Relaxed structures: Pnma YF3(101) on R-3m YOF(0001)

1 cell of YF3(101) on 4 of YOF(0001), with [010] along [10-10]; the film is strained by −1.8% and −4.1% in the plane and +2.9% along its normal. The learned potential PET-MAD placed the film on the substrate, for up to three pairs of terminations. DFT then relaxed up to 6 Å on each side of the interface, with the rest of the substrate held and the rest of the film rigid, and the same atoms of each slab alone.

The strained slab of Pnma YF3(101) alone (72 F and 24 Y atoms), relaxed in r2SCAN+rVV10:
96
Lattice="0 6.5576 0 -7.5721 0 0 0 0 35.84" pbc="T T F"
F -0.037 5.175 6.684
F -3.965 5.174 7.191
F -2.26 0.63 7.388
F -2.258 3.163 7.389
Y -5.928 5.176 8.037
Y -1.878 5.176 8.06
F -5.285 0.708 8.295
F -5.285 3.086 8.295
Y -3.321 1.897 8.816
F -0.064 3.85 8.847
F -0.065 6.502 8.845
Y -6.843 1.897 9.534
F -3.134 3.96 9.65
F -3.133 6.391 9.65
F -1.467 1.897 10.092
F -5.551 5.175 10.283
F -4.846 1.897 10.66
F -1.273 5.175 11.074
F -7.169 0.667 11.357
F -7.168 3.124 11.359
Y -3.416 5.176 11.551
F -2.823 0.668 12.16
F -2.822 3.127 12.163
Y -6.936 5.176 12.18
F -5.101 3.937 12.548
F -5.1 6.414 12.548
Y -1.018 1.895 12.642
Y -4.486 1.897 13.135
F -0.755 3.942 13.447
F -0.759 6.405 13.445
F -6.651 1.889 13.82
F -3.089 5.176 14.014
F -2.45 1.893 14.456
F -6.461 5.181 14.651
F -4.782 0.667 15.024
F -4.784 3.128 15.022
Y -1.054 5.174 15.334
Y -4.54 5.175 15.827
F -0.42 0.665 15.881
F -0.415 3.135 15.885
Y -6.173 1.895 16.334
F -2.725 3.936 16.276
F -2.72 6.406 16.28
Y -2.086 1.897 16.827
F -5.927 3.942 17.139
F -5.931 6.405 17.137
F -4.251 1.889 17.512
F -0.689 5.176 17.706
F -0.05 1.893 18.148
F -4.061 5.181 18.343
F -2.381 0.667 18.717
F -2.384 3.128 18.714
Y -6.226 5.174 19.026
Y -2.14 5.175 19.518
F -5.591 0.665 19.573
F -5.587 3.135 19.577
Y -3.772 1.895 20.026
F -0.325 3.936 19.968
F -0.32 6.406 19.973
Y -7.258 1.897 20.519
F -3.526 3.942 20.831
F -3.531 6.405 20.829
F -1.85 1.889 21.204
F -5.86 5.176 21.398
F -5.221 1.893 21.84
F -1.66 5.181 22.035
F -7.553 0.667 22.409
F -7.555 3.128 22.406
Y -3.826 5.174 22.718
Y -7.312 5.175 23.211
F -3.191 0.665 23.265
F -3.186 3.135 23.269
Y -1.37 1.897 23.679
F -5.486 3.943 23.691
F -5.485 6.405 23.694
Y -4.889 1.896 24.305
F -1.143 3.946 24.503
F -1.146 6.405 24.502
F -7.031 1.896 24.78
F -3.465 5.177 25.199
F -2.774 1.895 25.557
F -6.845 5.175 25.767
F -5.178 0.683 26.214
F -5.179 3.111 26.213
Y -1.466 5.176 26.331
F -0.67 0.576 27.011
F -0.669 3.221 27.016
Y -4.994 5.176 27.047
F -3.02 3.989 27.57
F -3.021 6.364 27.569
Y -6.437 1.898 27.806
Y -2.386 1.897 27.808
F -6.056 3.913 28.483
F -6.054 6.442 28.484
F -4.337 1.895 28.692
F -0.723 1.902 29.199
